Relaxed structures: Pnma Sb2Se3(100) on P4/nmm BiOI(001)

1 cell of Sb2Se3(100) on 3 of BiOI(001), with [010] along [100]; the film is strained by +3.0% and +0.1% in the plane and −1.1% along its normal. The learned potential PET-MAD placed the film on the substrate, for up to three pairs of terminations. DFT then relaxed up to 6 Å on each side of the interface, with the rest of the substrate held and the rest of the film rigid, and the same atoms of each slab alone.

The interface (12 Bi, 12 I, 12 O, 16 Sb and 24 Se atoms), relaxed in r2SCAN+rVV10:
76
Lattice="3.9947 0 0 0 11.9842 0 0 0 56" pbc="T T F"
I 1.996 0.003 7.488
I 1.996 3.998 7.488
I 1.996 7.993 7.488
Bi 3.992 1.995 9.346
Bi 3.992 5.989 9.346
Bi 3.992 9.984 9.346
O 0 0 10.563
O 1.997 1.996 10.563
O 0 3.994 10.563
O 1.997 5.991 10.563
O 0 7.989 10.563
O 1.997 9.985 10.563
Bi 1.997 0 11.783
Bi 1.997 3.995 11.783
Bi 1.997 7.99 11.783
I 0 1.997 13.626
I 0 5.992 13.626
I 0 9.987 13.626
I 1.997 0 16.728
I 1.997 3.995 16.728
I 1.997 7.99 16.728
Bi 0 1.997 18.571
Bi 0 5.992 18.571
Bi 0 9.987 18.571
O 1.997 1.998 19.778
O 0 3.996 19.784
O 1.997 5.997 19.785
O 0.001 7.992 19.794
O 1.998 9.979 19.783
O 3.994 11.978 19.783
Bi 1.999 0.004 21.008
Bi 1.997 3.983 21.002
Bi 1.998 8 21.001
I 3.989 1.983 22.797
I 0 5.996 22.847
I 0 9.988 22.89
Se 1.91 3.687 25.692
Se 3.9 0.583 26.465
Sb 3.903 5.433 26.534
Se 1.905 7.475 27.544
Sb 1.903 1.842 27.686
Sb 3.9 9.814 28.552
Se 3.902 4.48 28.915
Se 1.903 11.274 29.616
Sb 1.899 6.415 29.904
Se 3.901 8.287 30.689
Se 1.903 2.245 31.584
Sb 3.902 0.429 32.363
Se 3.903 5.272 32.568
Se 1.909 10.457 33.412
Sb 1.907 3.875 33.687
Sb 3.906 8.05 34.464
Se 3.901 1.486 34.733
Se 1.91 6.676 35.6
Sb 1.91 11.501 35.791
Se 3.905 9.687 36.57
Se 1.908 3.698 37.518
Sb 3.904 5.51 38.305
Se 3.903 0.671 38.497
Se 1.901 7.469 39.357
Sb 1.905 2.067 39.619
Sb 3.901 9.874 40.408
Se 3.903 4.456 40.679
Se 1.901 11.255 41.53
Sb 1.901 6.418 41.73
Se 3.901 8.238 42.511
Se 1.903 2.245 43.449
Sb 3.893 0.402 44.264
Se 3.898 5.274 44.508
Se 1.907 10.47 45.283
Sb 1.901 3.799 45.572
Sb 3.901 7.816 46.502
Se 3.901 1.509 46.596
Se 1.903 6.572 47.725
Sb 1.903 11.409 47.667
Se 3.902 9.67 48.498

The strained slab of Pnma Sb2Se3(100) alone (16 Sb and 24 Se atoms), relaxed in r2SCAN+rVV10:
40
Lattice="3.9947 0 0 0 11.9842 0 0 0 36" pbc="T T F"
Se 1.912 3.666 6.601
Se 3.909 0.596 7.353
Sb 3.909 5.41 7.414
Se 1.912 7.469 8.472
Sb 1.912 1.821 8.596
Sb 3.909 9.794 9.478
Se 3.909 4.49 9.806
Se 1.912 11.265 10.533
Sb 1.909 6.405 10.823
Se 3.909 8.276 11.617
Se 1.907 2.213 12.514
Sb 3.907 0.397 13.294
Se 3.908 5.24 13.498
Se 1.913 10.425 14.342
Sb 1.912 3.843 14.617
Sb 3.911 8.018 15.394
Se 3.906 1.454 15.663
Se 1.915 6.644 16.53
Sb 1.915 11.469 16.721
Se 3.91 9.655 17.5
Se 1.913 3.666 18.448
Sb 3.909 5.478 19.235
Se 3.908 0.639 19.427
Se 1.906 7.437 20.288
Sb 1.91 2.035 20.549
Sb 3.905 9.842 21.338
Se 3.908 4.423 21.609
Se 1.906 11.223 22.46
Sb 1.906 6.386 22.66
Se 3.906 8.205 23.441
Se 1.907 2.213 24.379
Sb 3.898 0.37 25.194
Se 3.903 5.242 25.438
Se 1.912 10.438 26.213
Sb 1.905 3.767 26.502
Sb 3.906 7.784 27.432
Se 3.905 1.476 27.526
Sb 1.908 11.377 28.597
Se 1.908 6.54 28.655
Se 3.907 9.638 29.428
